Relaxed structures: Fm-3m SrS(100) on P-3m1 BaMg2P2(10-11)

4 cells of SrS(100) on 2 of BaMg2P2(10-11), with [011] along [1-210]; the film is strained by +2.1% and −0.7% in the plane and +0.0% along its normal. The learned potential PET-MAD placed the film on the substrate, for up to three pairs of terminations. DFT then relaxed up to 6 Å on each side of the interface, with the rest of the substrate held and the rest of the film rigid, and the same atoms of each slab alone.

The interface (14 Ba, 28 Mg, 28 P, 24 S and 24 Sr atoms), relaxed in r2SCAN+rVV10:
118
Lattice="4.35 0 0 0 16.9263 0 0 0 53.76" pbc="T T F"
Mg 0.001 3.185 7.371
Mg 2.176 11.648 7.371
P 2.177 4.409 7.764
P 0.002 12.872 7.764
Ba 0.003 6.896 7.873
Ba 2.178 15.359 7.873
P 0 0.82 8.214
P 2.175 9.283 8.214
Mg 2.177 1.991 9.038
Mg 0.001 10.454 9.038
Mg 2.175 4.851 10.351
Mg 0 13.314 10.351
P 4.349 6.1 11.105
P 2.175 14.563 11.105
Ba 0 0.071 11.357
Ba 2.175 8.535 11.357
P 2.174 2.526 11.571
P 4.349 10.989 11.571
Mg 0 3.758 12.315
Mg 2.175 12.221 12.315
Mg 0 6.539 13.737
Mg 2.175 15.002 13.737
P 2.175 7.778 14.524
P 0 16.241 14.524
Ba 2.175 1.755 14.713
Ba 0 10.219 14.713
P 0 4.196 14.902
P 2.175 12.66 14.902
Mg 2.175 5.435 15.688
Mg 0 13.898 15.688
Mg 2.175 8.216 17.111
Mg 0 16.679 17.111
P 2.175 0.991 17.897
P 0 9.455 17.897
Ba 0 3.432 18.086
Ba 2.175 11.896 18.086
P 2.175 5.873 18.275
P 0 14.336 18.275
Mg 0 7.112 19.062
Mg 2.175 15.575 19.062
Mg 2.175 1.43 20.484
Mg 0 9.893 20.484
P 0 2.668 21.271
P 2.175 11.131 21.271
Ba 2.175 5.109 21.46
Ba 0 13.572 21.46
P 0 7.55 21.649
P 2.175 16.013 21.649
Mg 0 0.326 22.435
Mg 2.175 8.789 22.435
Mg 0 3.107 23.858
Mg 2.175 11.57 23.858
P 2.178 4.341 24.628
P 4.346 12.804 24.627
Ba 4.339 6.787 24.828
Ba 2.184 15.252 24.829
P 0.054 0.761 25.028
P 2.119 9.225 25.026
Mg 2.247 1.994 25.794
Mg 4.277 10.455 25.793
Mg 2.275 4.82 27.171
Mg 4.248 13.281 27.17
P 4.341 6.023 28.046
P 2.183 14.486 28.046
Ba 0.196 0.007 28.226
Ba 1.977 8.473 28.225
P 2.434 2.444 28.361
P 4.087 10.906 28.358
Mg 0.295 3.683 29.006
Mg 1.875 12.146 29.008
Sr 3.322 6.143 31.254
Sr 3.183 14.612 31.258
S 1.272 8.254 31.374
S 0.888 16.72 31.373
Sr 2.966 1.884 31.451
S 0.856 3.962 31.459
Sr 3.551 10.345 31.451
S 1.307 12.425 31.459
S 3.259 6.123 34.335
S 3.249 14.588 34.334
S 3.187 1.889 34.403
Sr 1.033 4.018 34.404
Sr 1.137 8.225 34.378
S 3.322 10.353 34.403
Sr 1.131 12.481 34.401
Sr 1.023 16.689 34.377
Sr 3.254 1.888 37.385
S 1.079 4.004 37.385
Sr 3.254 6.12 37.385
S 1.079 8.235 37.385
Sr 3.254 10.351 37.385
S 1.079 12.467 37.385
Sr 3.254 14.583 37.385
S 1.079 16.698 37.385
S 3.254 1.888 40.397
Sr 1.079 4.004 40.397
S 3.254 6.12 40.397
Sr 1.079 8.235 40.397
S 3.254 10.351 40.397
Sr 1.079 12.467 40.397
S 3.254 14.583 40.397
Sr 1.079 16.698 40.397
Sr 3.259 1.892 43.412
S 1.082 4.008 43.396
Sr 3.259 6.123 43.412
S 1.082 8.239 43.396
Sr 3.259 10.355 43.412
S 1.082 12.471 43.396
Sr 3.259 14.587 43.412
S 1.082 16.703 43.396
Sr 1.082 4.006 46.344
Sr 1.082 8.238 46.344
Sr 1.082 12.47 46.344
Sr 1.082 16.701 46.344
S 3.257 1.892 46.389
S 3.257 6.123 46.389
S 3.257 10.355 46.389
S 3.257 14.586 46.389

The strained slab of Fm-3m SrS(100) alone (24 S and 24 Sr atoms), relaxed in r2SCAN+rVV10:
48
Lattice="4.35 0 0 0 16.9263 0 0 0 28.8" pbc="T T F"
Sr 3.253 1.89 6.948
S 1.083 4.007 6.9
Sr 3.258 6.121 6.945
S 1.082 8.239 6.898
Sr 3.262 10.352 6.948
S 1.081 12.47 6.9
Sr 3.257 14.584 6.946
S 1.082 16.702 6.898
S 3.255 1.89 9.899
Sr 1.08 4.004 9.881
S 3.255 6.122 9.895
Sr 1.081 8.238 9.879
S 3.254 10.354 9.899
Sr 1.081 12.467 9.881
S 3.254 14.586 9.895
Sr 1.079 16.701 9.879
Sr 3.254 1.888 12.898
S 1.079 4.004 12.898
Sr 3.254 6.12 12.898
S 1.079 8.235 12.898
Sr 3.254 10.351 12.898
S 1.079 12.467 12.898
Sr 3.254 14.583 12.898
S 1.079 16.698 12.898
S 3.254 1.888 15.91
Sr 1.079 4.004 15.91
S 3.254 6.12 15.91
Sr 1.079 8.235 15.91
S 3.254 10.351 15.91
Sr 1.079 12.467 15.91
S 3.254 14.583 15.91
Sr 1.079 16.698 15.91
Sr 3.259 1.892 18.925
S 1.082 4.008 18.909
Sr 3.259 6.123 18.925
S 1.082 8.239 18.909
Sr 3.259 10.355 18.925
S 1.082 12.471 18.909
Sr 3.259 14.587 18.925
S 1.082 16.703 18.909
S 3.257 1.892 21.902
Sr 1.082 4.006 21.857
S 3.257 6.123 21.902
Sr 1.082 8.238 21.857
S 3.257 10.355 21.902
Sr 1.082 12.47 21.857
S 3.257 14.586 21.902
Sr 1.082 16.701 21.857
